Relaxed crystal structures

WNBr3 (P-1), relaxed in r2SCAN+rVV10:
{"group": "P-1", "cell": {"a": 9.264, "b": 8.294, "c": 8.39, "alpha": 111.29, "beta": 99.28, "gamma": 105.96}, "sites": [["W", "2i", 0.2647, -0.0142, 0.9464], ["W", "2i", 0.8772, 0.8751, 0.6543], ["N", "2i", 0.1001, 0.9341, 0.7803], ["N", "2i", 0.8098, 0.9446, 0.8376], ["Br", "2i", 0.4463, 0.9222, 0.7607], ["Br", "2i", 0.3744, 0.3215, 0.0416], ["Br", "2i", 0.2023, 0.679, -0.0524], ["Br", "2i", 0.6379, 0.7727, 0.4151], ["Br", "2i", 0.9734, 0.1933, 0.6562], ["Br", "2i", 0.8363, 0.5564, 0.6092]]}

CsTaN2Br6 (I-4m2), relaxed in r2SCAN+rVV10:
{"group": "I-4m2", "cell": {"a": 7.563, "c": 10.62}, "sites": [["Cs", "2a", 0, 0, 0], ["Ta", "2c", 0, 0.5, 0.25], ["N", "4e", 0, 0, 0.4485], ["Br", "4f", 0, 0.5, 0.0121], ["Br", "8h", 0.2355, 0.7355, 0.25]]}

TlTaN2Br6 (I-4m2), relaxed in r2SCAN+rVV10:
{"group": "I-4m2", "cell": {"a": 7.358, "c": 10.43}, "sites": [["Tl", "2a", 0, 0, 0], ["Ta", "2c", 0, 0.5, 0.25], ["N", "4e", 0, 0, 0.4475], ["Br", "4f", 0, 0.5, 0.0082], ["Br", "8h", 0.2415, 0.7415, 0.25]]}

TlTaN2Br6 (Cm), relaxed in r2SCAN+rVV10:
{"group": "Cm", "cell": {"a": 12.03, "b": 7.315, "c": 8.557, "beta": 132.13}, "sites": [["Tl", "2a", 0, 0, 0], ["Ta", "2a", 0.2332, 0, 0.6942], ["N", "2a", 0.3647, 0, 0.3042], ["N", "2a", 0.4866, 0, 0.4054], ["Br", "2a", 0.511, 0, 0.0195], ["Br", "2a", 0.9596, 0, 0.37], ["Br", "4b", 0.1918, 0.2424, 0.8599], ["Br", "4b", 0.2784, 0.2446, 0.5364]]}

CsTaN2Br6 (R3m), relaxed in r2SCAN+rVV10:
{"group": "R3m", "cell": {"a": 7.502, "c": 18.812}, "sites": [["Ta", "3a", 0, 0, 0], ["Cs", "3a", 0, 0, 0.2482], ["N", "3a", 0, 0, 0.7213], ["N", "3a", 0, 0, 0.7794], ["Br", "9b", 0.1585, 0.8415, 0.0779], ["Br", "9b", 0.8418, 0.1582, 0.9228]]}

Hg2NBr (P63/mmc), relaxed in r2SCAN+rVV10:
{"group": "P6_3/mmc", "cell": {"a": 6.634, "c": 11.256}, "sites": [["Hg", "2c", "1/3", "2/3", 0.25], ["Hg", "6g", 0.5, 0, 0], ["N", "4f", "1/3", "2/3", 0.0692], ["Br", "2d", "1/3", "2/3", 0.75], ["Br", "2a", 0, 0, 0]]}

RbTaN2Br6 (I-4m2), relaxed in r2SCAN+rVV10:
{"group": "I-4m2", "cell": {"a": 7.453, "c": 10.531}, "sites": [["Rb", "2a", 0, 0, 0], ["Ta", "2c", 0, 0.5, 0.25], ["N", "4e", 0, 0, 0.448], ["Br", "4f", 0, 0.5, 0.0102], ["Br", "8h", 0.2388, 0.7388, 0.25]]}
